Relaxed point defects in Pd3Hf (P63/mmc)

Each is one defect in a periodic cell, named by the atoms that it adds and removes. Nearby atoms may have rearranged, and its site needn't be the most stable one. Unless it was free, the lattice is the bulk crystal's, which may come from another functional.

One Pd vacancy (Hf12Pd35), relaxed in r2SCAN:
47
Lattice="0 0 9.2532 8.4254 4.8644 0 -8.4254 4.8644 0" pbc="T T T"
Pd -1.386 0.806 1.157
Pd 1.399 0.821 1.157
Pd -2.793 3.261 1.157
Hf 0.034 3.259 1.157
Hf 5.583 3.259 1.157
Pd 1.436 5.633 1.157
Pd 4.181 5.633 1.157
Pd -4.208 5.685 1.157
Pd -1.422 5.67 1.157
Pd -0.015 8.125 1.157
Hf 2.808 8.101 1.157
Pd 1.439 4.039 3.446
Pd 4.178 4.039 3.446
Pd 0.011 1.608 3.464
Hf 2.808 1.639 3.461
Pd -7.035 4.066 3.465
Pd -4.199 4.066 3.465
Pd -1.412 4.062 3.468
Pd 7.029 4.062 3.468
Pd -2.819 6.472 3.464
Hf 0.001 6.483 3.465
Pd 2.808 6.457 3.457
Hf 5.616 6.483 3.465
Pd -1.387 0.805 5.783
Pd 1.395 0.805 5.783
Hf -5.617 3.245 5.783
Hf -0.002 3.246 5.783
Hf 5.618 3.246 5.783
Pd -2.81 3.263 5.783
Pd 2.808 3.26 5.783
Pd -4.204 5.67 5.783
Pd -1.421 5.669 5.783
Pd 1.419 5.668 5.783
Pd 4.198 5.668 5.783
Pd 0.001 8.127 5.783
Pd 0.011 1.608 8.102
Hf 2.808 1.639 8.105
Pd 1.439 4.039 8.121
Pd 4.178 4.039 8.121
Pd -7.035 4.066 8.102
Pd -4.199 4.066 8.102
Pd -1.412 4.062 8.099
Pd 7.029 4.062 8.099
Pd -2.819 6.472 8.102
Hf 0.001 6.483 8.102
Pd 2.808 6.457 8.11
Hf 5.616 6.483 8.102
